Relaxed structures: P63/m Ca5P3O12F(10-11) on P42/mnm TiO2(101)

1 cell of Ca5P3O12F(10-11) on 4 of TiO2(101), with [1-210] along [010]; the film is strained by +3.1% and −1.6% in the plane and −0.5% along its normal. The learned potential PET-MAD placed the film on the substrate, for up to three pairs of terminations. DFT then relaxed up to 6 Å on each side of the interface, with the rest of the substrate held and the rest of the film rigid, and the same atoms of each slab alone.

The interface (40 Ca, 8 F, 224 O, 24 P and 64 Ti atoms), relaxed in r2SCAN+rVV10:
360
Lattice="-9.175 0 0 -4.5875 -10.9163 0 0 0 56" pbc="T T F"
O -12.801 -9.121 7.36
O -8.214 -9.121 7.36
O -7.845 -6.393 7.361
O -3.257 -6.393 7.361
O -8.214 -3.663 7.36
O -3.626 -3.663 7.36
O -7.845 -0.935 7.361
O -3.257 -0.935 7.361
Ti -13.534 -10.574 8.165
Ti -8.947 -10.574 8.165
Ti -11.697 -7.846 8.165
Ti -7.109 -7.846 8.165
Ti -8.947 -5.116 8.165
Ti -4.359 -5.116 8.165
Ti -7.109 -2.388 8.165
Ti -2.522 -2.388 8.165
O -10.566 -9.481 8.805
O -5.978 -9.481 8.805
O -10.079 -6.752 8.806
O -5.492 -6.752 8.806
O -10.565 -4.023 8.805
O -5.978 -4.023 8.805
O -5.492 -1.294 8.806
O -0.904 -1.294 8.806
O -12.839 -10.703 9.837
O -8.252 -10.703 9.837
O -12.393 -7.973 9.838
O -7.805 -7.973 9.838
O -8.252 -5.245 9.837
O -3.664 -5.245 9.837
O -7.805 -2.515 9.838
O -3.218 -2.515 9.838
Ti -11.362 -9.556 10.518
Ti -6.774 -9.556 10.518
Ti -9.282 -6.827 10.515
Ti -4.694 -6.827 10.515
Ti -6.774 -4.098 10.518
Ti -2.187 -4.098 10.518
Ti -9.282 -1.369 10.515
Ti -4.695 -1.369 10.515
O -10.088 -8.348 11.306
O -5.501 -8.348 11.306
O -10.556 -5.618 11.307
O -5.969 -5.618 11.307
O -10.088 -2.889 11.306
O -5.501 -2.889 11.306
O -5.969 -0.16 11.307
O -1.381 -0.16 11.307
O -12.358 -9.569 12.275
O -7.771 -9.569 12.275
O -8.284 -6.84 12.277
O -3.697 -6.84 12.277
O -7.771 -4.111 12.275
O -3.183 -4.111 12.275
O -8.284 -1.382 12.277
O -3.697 -1.382 12.277
Ti -9.175 -8.362 13.043
Ti -4.588 -8.362 13.043
Ti -11.469 -5.633 13.043
Ti -6.881 -5.633 13.043
Ti -9.175 -2.904 13.043
Ti -4.588 -2.904 13.043
Ti -6.881 -0.175 13.043
Ti -2.294 -0.175 13.043
O -10.073 -9.918 13.8
O -5.485 -9.918 13.8
O -10.571 -7.189 13.8
O -5.983 -7.189 13.8
O -10.073 -4.46 13.8
O -5.485 -4.46 13.8
O -5.983 -1.731 13.8
O -1.396 -1.731 13.8
O -8.277 -8.409 14.773
O -3.689 -8.409 14.773
O -7.779 -5.68 14.773
O -3.192 -5.68 14.773
O -8.277 -2.951 14.773
O -3.689 -2.951 14.773
O -7.779 -0.222 14.773
O -3.192 -0.222 14.773
Ti -9.175 -9.965 15.529
Ti -4.588 -9.965 15.529
Ti -11.469 -7.236 15.529
Ti -6.881 -7.236 15.529
Ti -9.175 -4.507 15.529
Ti -4.588 -4.507 15.529
Ti -6.881 -1.778 15.529
Ti -2.294 -1.778 15.529
O -10.571 -8.792 16.285
O -5.983 -8.792 16.285
O -10.073 -6.062 16.285
O -5.485 -6.062 16.285
O -10.571 -3.333 16.285
O -5.983 -3.333 16.285
O -5.485 -0.604 16.285
O -0.898 -0.604 16.285
O -12.865 -10.011 17.258
O -8.277 -10.011 17.258
O -7.779 -7.282 17.258
O -3.192 -7.282 17.258
O -8.277 -4.553 17.258
O -3.689 -4.553 17.258
O -7.779 -1.824 17.258
O -3.192 -1.824 17.258
Ti -11.469 -8.838 18.015
Ti -6.881 -8.838 18.015
Ti -9.175 -6.109 18.015
Ti -4.588 -6.109 18.015
Ti -6.881 -3.38 18.015
Ti -2.294 -3.38 18.015
Ti -9.175 -0.651 18.015
Ti -4.588 -0.651 18.015
O -10.571 -10.394 18.771
O -5.983 -10.394 18.771
O -10.073 -7.665 18.771
O -5.485 -7.665 18.771
O -10.571 -4.936 18.771
O -5.983 -4.936 18.771
O -10.073 -2.207 18.771
O -5.485 -2.207 18.771
O -12.367 -8.885 19.744
O -7.779 -8.885 19.744
O -8.277 -6.155 19.744
O -3.689 -6.155 19.744
O -7.779 -3.426 19.744
O -3.192 -3.426 19.744
O -8.277 -0.697 19.744
O -3.689 -0.697 19.744
Ti -11.469 -10.441 20.5
Ti -6.881 -10.441 20.5
Ti -9.175 -7.711 20.5
Ti -4.588 -7.711 20.5
Ti -6.881 -4.982 20.5
Ti -2.294 -4.982 20.5
Ti -9.175 -2.253 20.5
Ti -4.588 -2.253 20.5
O -5.983 -1.06 21.249
O -1.415 -1.068 21.233
O -5.461 -9.252 21.259
O -10.074 -9.236 21.303
O -10.588 -6.529 21.279
O -5.987 -6.529 21.265
O -10.048 -3.804 21.265
O -5.474 -3.815 21.251
O -12.351 -10.464 22.22
O -7.795 -10.441 22.232
O -8.276 -7.718 22.23
O -3.671 -7.74 22.241
O -7.767 -5.006 22.25
O -8.283 -2.264 22.232
O -3.705 -2.299 22.233
O -3.192 -5.017 22.251
Ti -4.473 -9.284 23.003
Ti -9.123 -9.177 23.001
Ti -11.579 -6.557 23.049
Ti -4.571 -3.892 23.045
Ti -9.057 -3.799 22.995
Ti -6.915 -1.103 23.01
Ti -2.438 -1.091 22.952
Ti -6.861 -6.507 23.052
O -5.465 -10.884 23.609
O -6.003 -2.691 23.628
O -10.077 -10.829 23.691
O -5.98 -8.172 23.694
O -10.104 -5.394 23.706
O -5.457 -5.447 23.736
O -1.405 -2.706 23.654
O -10.564 -8.109 23.833
O -12.85 -9.363 24.738
O -7.826 -6.592 24.7
O -7.751 -1.118 24.707
O -3.071 -1.075 24.699
O -8.289 -9.302 24.767
O -3.196 -6.618 24.785
O -8.314 -3.869 24.762
O -3.703 -3.847 24.757
Ti -9.335 -5.571 25.314
Ti -2.155 -2.841 25.283
Ti -0.225 -0.15 25.271
Ti -4.735 -0.014 25.333
Ti -6.684 -8.368 25.374
Ti -6.651 -2.782 25.422
Ti -11.361 -8.223 25.542
Ti -4.751 -5.579 25.67
O -5.231 -1.593 25.882
O -5.87 -9.774 26.147
O -5.678 -7.021 26.127
O -6.035 -4.326 26.093
O -0.91 -1.601 26.124
O -10.485 -4.212 26.232
O -10.562 -9.755 26.325
O -10.089 -6.963 26.3
O -7.174 -2.145 27.213
O -3.971 -5.647 27.5
O -12.375 -8.06 27.564
Ca -9.225 -2.995 27.757
Ca -11.985 -10.272 28.227
O -4.86 -2.941 28.214
P -3.86 -6.922 28.411
P -6.234 -2.417 28.456
F -7.845 -6.854 28.59
Ca -9.94 -7.163 28.678
O -1.993 -2.102 28.829
O -9.043 -0.856 28.778
Ca -3.135 -4.006 29.124
O -5.124 -7.29 29.153
O -9.736 -4.732 29.157
O -6.154 -1.042 29.182
O -6.658 -10.527 29.34
O -7.126 -3.346 29.299
P -1.267 -0.903 29.439
O -2.817 -6.463 29.463
O -10.355 -9.22 29.881
Ca -6.672 -5.596 29.919
Ca -4.208 -0.179 30.182
O -12.639 -9.926 30.576
P -9.73 -4.843 30.697
O -4.746 -4.577 30.866
Ca -7.77 -1.683 30.933
O -9.691 -6.344 31.033
O -0.989 -1.108 30.96
P -11.244 -9.573 31.117
O -1.895 -4.263 31.198
O -3.903 -2.208 31.221
Ca -5.626 -9.497 31.318
O -8.572 -4.089 31.346
F -7.853 -9.58 31.62
O -10.631 -10.831 31.774
Ca -3.098 -6.187 31.76
P -4.698 -3.376 31.851
O -11.311 -8.411 32.117
O -6.906 -6.524 32.09
O -6.097 -2.873 32.233
Ca -8.911 -7.862 32.605
Ca -1.932 -2.419 32.659
O -4.737 -7.405 32.963
O -3.916 -3.827 33.097
O -8.587 -1.81 33.094
O -4.988 -10.379 33.415
P -6.146 -6.922 33.374
Ca -7.7 -4.067 33.483
Ca -5.356 -0.873 33.873
F -3.098 -0.832 33.898
O -6.926 -8.078 34.032
O -11.537 -6.179 33.974
O -9.005 -6.064 34.082
P -8.786 -0.622 34.056
O -10.332 -3.94 34.232
O -9.629 -9.303 34.296
Ca -12.288 -8.486 34.331
O -6.1 -5.717 34.346
O -7.431 -0.039 34.525
P -10.329 -5.445 34.584
O -5.829 -2.841 35.122
Ca -6.655 -10.146 35.186
Ca -4.161 -4.707 35.229
O -9.573 -1.093 35.291
P -9.664 -9.406 35.828
O -7.975 -3.895 35.886
O -4.719 -9.133 36.065
Ca -7.701 -6.365 36.078
O -10.363 -5.548 36.116
O -9.663 -10.91 36.181
O -10.987 -8.785 36.329
O -8.455 -8.675 36.439
O -3.893 -6.77 36.386
P -6.619 -3.311 36.355
Ca -10.049 -3.059 36.537
F -3.132 -3.099 36.516
Ca -12.292 -10.783 36.928
P -4.672 -7.929 37.039
O -5.831 -4.472 36.995
O -6.818 -2.125 37.318
O -2.347 -0.144 37.33
O -6.088 -7.454 37.411
Ca -4.293 -1.557 37.759
Ca -11.112 -6.955 37.852
O -9.318 -1.059 38.203
O -3.883 -8.373 38.28
O -8.587 -6.388 38.294
O -9.576 -4.041 38.615
P -1.559 -0.584 38.573
Ca -7.7 -8.645 38.682
Ca -5.356 -5.451 39.072
F -3.098 -5.41 39.097
O -11.537 -10.757 39.174
O -2.338 -1.74 39.231
O -9.005 -10.642 39.282
P -8.786 -5.2 39.255
O -10.332 -8.518 39.431
O -6.1 -10.295 39.546
O -5.042 -2.965 39.495
Ca -7.701 -2.148 39.531
O -7.431 -4.617 39.725
P -10.329 -10.023 39.783
O -5.829 -7.418 40.321
Ca -4.161 -9.285 40.429
Ca -2.068 -3.808 40.385
O -9.573 -5.671 40.49
P -5.076 -3.067 41.028
O -7.975 -8.473 41.086
O -10.363 -10.126 41.315
O -9.306 -2.795 41.264
Ca -3.114 -0.026 41.278
O -5.076 -4.572 41.381
O -6.4 -2.447 41.529
P -6.619 -7.889 41.554
O -3.867 -2.336 41.638
O -8.48 -0.432 41.586
F -12.307 -7.677 41.715
Ca -10.049 -7.637 41.737
Ca -7.705 -4.445 42.128
O -5.831 -9.05 42.194
P -9.26 -1.591 42.239
O -6.818 -6.703 42.517
O -2.347 -4.722 42.53
O -1.5 -1.115 42.611
Ca -4.314 -6.142 42.917
Ca -6.549 -0.621 43.064
O -9.328 -5.671 43.35
O -8.495 -2.021 43.509
O -4.104 -0.054 43.534
O -9.748 -8.668 43.801
P -10.711 -5.141 43.753
Ca -3.046 -2.282 43.912
O -4.377 -4.234 44.233
Ca -5.441 -9.982 44.322
F -12.333 -10.045 44.405
O -6.902 -4.451 44.382
P -8.916 -9.771 44.474
O -11.506 -6.266 44.459
O -5.145 -7.496 44.672
O -10.629 -3.938 44.718
Ca -7.726 -6.669 44.762
O -5.788 -2.231 44.761
O -7.576 -9.142 44.906
P -5.653 -3.768 44.931
O -1.607 -0.953 45.419
Ca -11.312 -8.286 45.547
O -9.705 -10.234 45.732
Ca -8.875 -2.827 45.773
P -5.114 -7.622 46.218
Ca -3.085 -4.83 46.346
O -5.408 -4.101 46.427
O -3.301 -2.461 46.379
O -8.643 -5.09 46.527
O -5.278 -9.109 46.57
O -9.343 -7.485 46.573
O -3.817 -7.045 46.765
O -6.374 -6.901 46.786
Ca -5.238 -1.383 46.797
P -2.183 -1.428 46.785
Ca -7.575 -8.971 47.238
P -9.367 -6.169 47.437
F -7.169 -2.485 47.458
O -1.072 -2.125 47.526
O -2.984 -0.328 47.524
O -10.769 -5.72 47.74
Ca -6.897 -4.878 47.875
O -8.444 -6.39 48.644

The strained slab of P63/m Ca5P3O12F(10-11) alone (40 Ca, 8 F, 96 O and 24 P atoms), relaxed in r2SCAN+rVV10:
168
Lattice="-9.175 0 0 -4.5875 -10.9163 0 0 0 35.84" pbc="T T F"
O -7.041 -1.841 7.105
Ca -8.905 -3.033 7.875
O -4.763 -2.742 7.97
O -3.47 -8.165 8.07
O -4.871 -5.944 8.273
P -6.149 -2.265 8.287
Ca -12.106 -10.336 8.386
O -1.849 -2.317 8.764
O -9.032 -0.962 8.807
F -7.858 -7.135 8.877
P -4.058 -7.046 8.943
Ca -9.977 -7.197 9.056
O -6.99 -3.326 9.092
O -9.579 -4.805 9.193
Ca -3.36 -3.989 9.196
O -6.077 -1.016 9.244
O -6.683 -10.73 9.324
O -2.813 -6.297 9.548
P -1.266 -1.08 9.464
Ca -6.582 -5.678 9.937
O -10.396 -9.249 9.984
O -4.87 -7.573 10.155
Ca -4.184 -0.155 10.276
O -12.592 -10.161 10.735
P -9.694 -4.809 10.747
O -4.791 -4.554 10.993
Ca -7.71 -1.741 10.989
O -0.984 -1.275 10.97
P -11.234 -9.644 11.244
O -9.695 -6.3 11.17
O -1.861 -4.213 11.19
O -3.896 -2.22 11.248
Ca -5.553 -9.437 11.369
O -8.518 -4.049 11.364
F -7.794 -9.511 11.621
Ca -3.154 -6.186 11.845
O -10.51 -10.827 11.908
P -4.696 -3.344 11.95
O -11.366 -8.447 12.188
O -6.915 -6.497 12.197
O -6.081 -2.818 12.348
Ca -8.883 -7.86 12.711
Ca -1.921 -2.417 12.744
O -4.733 -7.389 13.112
O -3.893 -3.778 13.186
O -8.591 -1.8 13.188
O -4.993 -10.369 13.509
P -6.151 -6.912 13.467
Ca -7.705 -4.057 13.577
Ca -5.361 -0.863 13.967
F -3.103 -0.822 13.991
O -6.93 -8.069 14.125
O -11.542 -6.169 14.068
P -8.79 -0.612 14.149
O -9.009 -6.054 14.176
O -10.337 -3.93 14.325
O -9.634 -9.293 14.389
Ca -12.293 -8.476 14.425
O -6.105 -5.707 14.44
O -7.435 -0.03 14.619
P -10.333 -5.435 14.677
O -5.834 -2.831 15.215
Ca -6.66 -10.136 15.279
Ca -4.166 -4.697 15.323
O -9.578 -1.083 15.384
P -9.668 -9.396 15.922
O -7.979 -3.885 15.98
O -4.724 -9.123 16.158
Ca -7.706 -6.355 16.172
O -10.367 -5.538 16.209
O -9.668 -10.9 16.275
O -10.992 -8.775 16.423
P -6.624 -3.302 16.448
O -8.459 -8.665 16.532
O -3.897 -6.76 16.48
F -3.136 -3.089 16.609
Ca -10.053 -3.049 16.631
Ca -12.297 -10.773 17.022
P -4.677 -7.919 17.133
O -5.835 -4.463 17.088
O -6.822 -2.115 17.412
O -2.352 -0.135 17.424
O -6.092 -7.444 17.505
Ca -11.116 -6.946 17.946
Ca -4.298 -1.547 17.852
O -9.322 -1.049 18.296
O -3.888 -8.363 18.373
O -8.591 -6.378 18.387
O -9.58 -4.031 18.708
P -1.563 -0.574 18.667
Ca -7.705 -8.635 18.776
Ca -5.361 -5.441 19.166
F -3.103 -5.4 19.191
O -11.542 -10.747 19.267
P -8.79 -5.19 19.349
O -2.343 -1.73 19.325
O -9.009 -10.632 19.375
O -10.337 -8.508 19.524
O -6.105 -10.285 19.639
O -5.046 -2.955 19.589
Ca -7.705 -2.138 19.624
O -7.435 -4.607 19.818
P -10.334 -10.013 19.877
O -5.834 -7.409 20.415
Ca -4.166 -9.275 20.522
Ca -2.072 -3.798 20.479
O -9.578 -5.661 20.583
P -5.08 -3.058 21.121
O -7.979 -8.463 21.179
O -10.367 -10.116 21.409
O -9.311 -2.785 21.357
Ca -3.118 -0.017 21.371
O -5.08 -4.562 21.474
P -6.624 -7.88 21.648
O -6.404 -2.437 21.622
O -3.872 -2.326 21.732
O -8.485 -0.422 21.679
F -12.311 -7.667 21.809
Ca -10.053 -7.627 21.83
Ca -7.709 -4.435 22.221
O -5.835 -9.04 22.288
P -9.264 -1.581 22.332
O -6.822 -6.694 22.611
O -2.352 -4.713 22.623
O -1.505 -1.105 22.704
Ca -4.319 -6.132 23.011
Ca -6.553 -0.611 23.158
O -9.333 -5.661 23.444
O -8.499 -2.011 23.603
O -4.109 -0.045 23.628
P -10.716 -5.131 23.847
O -9.752 -8.658 23.894
Ca -3.05 -2.272 24.006
O -4.382 -4.224 24.326
Ca -5.446 -9.972 24.415
F -12.338 -10.035 24.499
O -6.907 -4.441 24.475
P -8.921 -9.761 24.567
O -11.51 -6.256 24.552
O -5.15 -7.486 24.766
O -10.634 -3.929 24.811
Ca -7.731 -6.659 24.855
O -5.792 -2.221 24.854
O -7.58 -9.133 25
P -5.658 -3.758 25.025
O -1.611 -0.943 25.512
Ca -11.316 -8.276 25.64
O -9.71 -10.224 25.825
Ca -8.88 -2.817 25.866
P -5.119 -7.612 26.312
Ca -3.089 -4.82 26.439
O -5.413 -4.091 26.521
O -3.305 -2.451 26.472
O -8.648 -5.08 26.62
O -5.282 -9.099 26.664
O -9.347 -7.475 26.667
O -3.822 -7.035 26.858
O -6.378 -6.891 26.879
Ca -5.242 -1.373 26.891
P -2.187 -1.418 26.879
Ca -7.579 -8.961 27.331
P -9.372 -6.159 27.531
F -7.174 -2.475 27.552
O -1.077 -2.115 27.619
O -2.989 -0.318 27.617
O -10.774 -5.71 27.834
Ca -6.902 -4.868 27.969
O -8.449 -6.38 28.738
